Relaxed surfaces of AlTi7 (P-6m2)

Miller indices refer to the conventional cell with roughly a = 5.8 Å, c = 4.7 Å. A slab's termination, or an adsorbate's site, needn't be the most stable one. Unless it was free, the lattice is the bulk crystal's, which may come from another functional.

A (0001) slab (3 Al and 21 Ti atoms), relaxed in r2SCAN with the first 8 atoms held:
24
Lattice="5.8234 0 0 -2.9117 5.0432 0 0 0 26.2794" pbc="T T F"
Al 0 0 11.982
Ti 2.912 0.022 11.982
Ti 1.475 2.511 11.982
Ti 4.349 2.511 11.982
Ti 0 1.653 14.298
Ti 2.912 1.681 14.298
Ti -1.48 4.217 14.298
Ti 1.48 4.217 14.298
Al 0 0 7.346
Ti -1.43 2.536 7.434
Ti 1.43 2.536 7.434
Ti 0 5.014 7.434
Ti 0 1.651 9.618
Ti 2.912 1.681 9.561
Ti -1.482 4.217 9.618
Ti 1.482 4.217 9.618
Al 0 0 16.559
Ti 2.912 0.044 16.731
Ti 1.494 2.5 16.731
Ti 4.33 2.5 16.731
Ti 0 1.577 18.813
Ti -1.546 4.255 18.813
Ti 1.546 4.255 18.813
Ti 2.912 1.681 19.072

A (20-21) slab (5 Al and 35 Ti atoms), relaxed in r2SCAN with the first 8 atoms held:
40
Lattice="5.8234 0 0 2.9117 10.5473 0 0 0 23.9496" pbc="T T F"
Ti 2.912 4.481 11.816
Ti 5.823 4.494 11.792
Ti 4.392 9.775 11.779
Ti 7.255 9.775 11.779
Ti 5.823 1.667 12.141
Al 2.912 1.657 12.161
Ti 4.386 6.925 12.17
Ti 7.26 6.925 12.17
Ti 2.912 6.988 7.375
Ti 1.5 1.678 7.505
Ti 4.323 1.678 7.505
Ti 5.823 6.911 7.496
Ti 2.912 4.045 7.805
Al 5.823 4.057 7.787
Ti 4.393 9.263 7.824
Ti 7.254 9.263 7.824
Ti 5.823 0.485 9.46
Ti 4.376 5.781 9.516
Ti 7.27 5.781 9.516
Ti 2.912 0.407 9.625
Ti 2.912 8.162 9.911
Ti 1.454 2.857 9.987
Ti 4.369 2.857 9.987
Al 5.823 8.142 9.995
Ti 1.508 3.288 14.016
Ti 4.316 3.288 14.016
Ti 2.912 8.542 14.02
Ti 5.823 8.541 14.062
Ti 1.506 0.452 14.395
Ti 4.318 0.452 14.395
Al 2.912 5.733 14.374
Ti 5.823 5.67 14.372
Ti 5.823 2.092 16.096
Ti 4.378 7.427 16.099
Ti 7.269 7.427 16.099
Ti 2.912 2.154 16.283
Ti 1.497 4.52 16.498
Ti 4.326 4.52 16.498
Al 2.912 9.808 16.543
Ti 5.823 9.828 16.503

A (10-10) slab (3 Al and 21 Ti atoms), relaxed in r2SCAN with the first 8 atoms held:
24
Lattice="4.6317 0 0 0 5.8234 0 0 0 28.1982" pbc="T T F"
Ti 0 0 12.393
Al 0 2.912 12.415
Ti 2.316 1.48 13.242
Ti 2.316 4.343 13.242
Ti 0 1.475 14.948
Ti 0 4.349 14.948
Ti 2.316 0 15.805
Ti 2.316 2.912 15.777
Ti 0 2.912 7.39
Al 0 0 7.488
Ti 2.316 1.476 8.258
Ti 2.316 4.347 8.258
Ti 0 1.466 9.928
Ti 0 4.357 9.928
Ti 2.316 0 10.661
Ti 2.316 2.912 10.802
Al 0 0 17.429
Ti 0 2.912 17.455
Ti 2.316 1.409 18.313
Ti 2.316 4.415 18.313
Ti 0 1.4 19.922
Ti 0 4.424 19.922
Ti 2.316 2.912 20.701
Ti 2.316 0 20.901

A (30-31) slab (7 Al and 49 Ti atoms), relaxed in r2SCAN with the first 24 atoms held:
56
Lattice="5.8234 0 0 2.9117 14.7821 0 0 0 25.0181" pbc="T T F"
Ti 1.432 6.249 10.518
Ti 4.392 6.249 10.518
Ti 2.912 8.715 10.51
Al 5.823 8.708 10.531
Ti 2.912 1.02 11.347
Ti 5.823 1.03 11.321
Ti 1.437 3.49 11.331
Ti 4.386 3.49 11.331
Ti 4.392 10.603 12.098
Ti 7.255 10.603 12.098
Ti 2.912 13.069 12.091
Al 5.823 13.062 12.111
Ti 2.912 5.374 12.927
Ti 5.823 5.384 12.901
Ti 4.386 7.844 12.912
Ti 7.26 7.844 12.912
Ti 1.48 0.174 13.678
Ti 4.343 0.174 13.678
Al 2.912 2.633 13.691
Ti 5.823 2.641 13.671
Ti 2.912 9.728 14.508
Ti 5.823 9.738 14.481
Ti 4.386 12.198 14.492
Ti 7.26 12.198 14.492
Ti 5.823 14.75 7.441
Ti 4.424 12.39 7.488
Ti 7.223 12.39 7.488
Al 2.912 14.736 7.512
Ti 2.912 7.158 8.163
Ti 5.823 7.092 8.31
Ti 4.367 9.483 8.255
Ti 7.28 9.483 8.255
Ti 1.444 1.87 9.011
Ti 4.379 1.87 9.011
Al 5.823 4.333 8.974
Ti 2.912 4.355 9.02
Ti 2.912 11.506 9.597
Ti 5.823 11.432 9.787
Ti 4.375 13.909 9.811
Ti 7.272 13.909 9.811
Ti 1.522 4.511 15.257
Ti 4.301 4.511 15.257
Ti 5.823 6.89 15.287
Al 2.912 6.991 15.264
Ti 1.485 1.792 15.972
Ti 4.339 1.792 15.972
Ti 2.912 14.044 15.996
Ti 5.823 14.16 16.14
Ti 4.386 8.908 16.704
Ti 7.261 8.908 16.704
Ti 5.823 11.346 16.735
Al 2.912 11.327 16.816
Ti 5.823 3.838 17.486
Ti 1.524 6.086 17.556
Ti 4.299 6.086 17.556
Ti 2.912 3.647 17.678
